Relaxed structures: VMo5Ge2

One point defect at a time was put into VMo5Ge2: V vacancy; Ge-on-Mo antisite (next to 2 V). The perfect cell has 32 atoms. Its lattice was held, and the atoms relaxed.

VMo5Ge2 (P-4m2), relaxed in r2SCAN+D3(BJ):
{"group": "P-4m2", "cell": {"a": 4.902, "c": 4.828}, "sites": [["Ge", "2g", 0, 0.5, 0.2449], ["Mo", "1d", 0, 0, 0.5], ["Mo", "4k", 0.2496, 0.5, 0.7494], ["V", "1a", 0, 0, 0]]}

A neutral V vacancy in VMo5Ge2 (P-4m2), 32-atom cell, relaxed in r2SCAN:
{"group": "I-4m2", "cell": {"a": 9.849, "c": 9.702}, "sites": [["Ge", "8i", 0, 0.2445, 0.1178], ["Ge", "8i", 0, 0.2467, 0.6206], ["Mo", "2c", 0, 0.5, 0.25], ["Mo", "2d", 0, 0.5, 0.75], ["Mo", "4e", 0, 0, 0.2407], ["Mo", "16j", 0.1246, 0.2504, 0.3732], ["Mo", "16j", 0.1248, 0.2517, 0.8724], ["V", "2b", 0, 0, 0.5], ["V", "4f", 0, 0.5, 0.5001]]}

A neutral V vacancy in VMo5Ge2 (P-4m2), 32-atom cell, relaxed in PBEsol:
{"group": "I-4m2", "cell": {"a": 9.798, "c": 9.645}, "sites": [["Ge", "8i", 0, 0.2443, 0.1178], ["Ge", "8i", 0, 0.2465, 0.6207], ["Mo", "2c", 0, 0.5, 0.25], ["Mo", "2d", 0, 0.5, 0.75], ["Mo", "4e", 0, 0, 0.2402], ["Mo", "16j", 0.1247, 0.2503, 0.3732], ["Mo", "16j", 0.1248, 0.2516, 0.8724], ["V", "2b", 0, 0, 0.5], ["V", "4f", 0, 0.5, 0.5001]]}

A neutral V vacancy in VMo5Ge2 (P-4m2), 32-atom cell, relaxed in r2SCAN+D3(BJ):
{"group": "I-4m2", "cell": {"a": 9.803, "c": 9.655}, "sites": [["Ge", "8i", 0, 0.2445, 0.1178], ["Ge", "8i", 0, 0.2466, 0.6207], ["Mo", "2c", 0, 0.5, 0.25], ["Mo", "2d", 0, 0.5, 0.75], ["Mo", "4e", 0, 0, 0.2399], ["Mo", "16j", 0.1245, 0.2503, 0.3733], ["Mo", "16j", 0.1247, 0.2515, 0.8726], ["V", "2b", 0, 0, 0.5], ["V", "4f", 0, 0.5, 0.5001]]}

A neutral Ge-on-Mo antisite (next to 2 V) in VMo5Ge2 (P-4m2), 32-atom cell, relaxed in r2SCAN:
{"group": "I-4m2", "cell": {"a": 9.849, "c": 9.702}, "sites": [["Ge", "2a", 0, 0, 0], ["Ge", "8i", 0, 0.2492, 0.372], ["Ge", "8i", 0, 0.2549, 0.8716], ["Mo", "2b", 0, 0, 0.5], ["Mo", "4f", 0, 0.5, 0.0012], ["Mo", "16j", 0.1242, 0.2485, 0.6252], ["Mo", "16j", 0.1254, 0.2508, 0.1237], ["V", "2c", 0, 0.5, 0.25], ["V", "2d", 0, 0.5, 0.75], ["V", "4e", 0, 0, 0.2487]]}

A neutral Ge-on-Mo antisite (next to 2 V) in VMo5Ge2 (P-4m2), 32-atom cell, relaxed in PBEsol:
{"group": "I-4m2", "cell": {"a": 9.798, "c": 9.645}, "sites": [["Ge", "2a", 0, 0, 0], ["Ge", "8i", 0, 0.2491, 0.372], ["Ge", "8i", 0, 0.2544, 0.8716], ["Mo", "2b", 0, 0, 0.5], ["Mo", "4f", 0, 0.5, 0.0012], ["Mo", "16j", 0.1243, 0.2487, 0.6251], ["Mo", "16j", 0.1255, 0.2509, 0.1239], ["V", "2c", 0, 0.5, 0.25], ["V", "2d", 0, 0.5, 0.75], ["V", "4e", 0, 0, 0.2492]]}

A neutral Ge-on-Mo antisite (next to 2 V) in VMo5Ge2 (P-4m2), 32-atom cell, relaxed in r2SCAN+D3(BJ):
{"group": "I-4m2", "cell": {"a": 9.803, "c": 9.655}, "sites": [["Ge", "2a", 0, 0, 0], ["Ge", "8i", 0, 0.2493, 0.372], ["Ge", "8i", 0, 0.2546, 0.8717], ["Mo", "2b", 0, 0, 0.5], ["Mo", "4f", 0, 0.5, 0.0012], ["Mo", "16j", 0.1242, 0.2486, 0.6252], ["Mo", "16j", 0.1254, 0.2504, 0.1237], ["V", "2c", 0, 0.5, 0.25], ["V", "2d", 0, 0.5, 0.75], ["V", "4e", 0, 0, 0.2487]]}
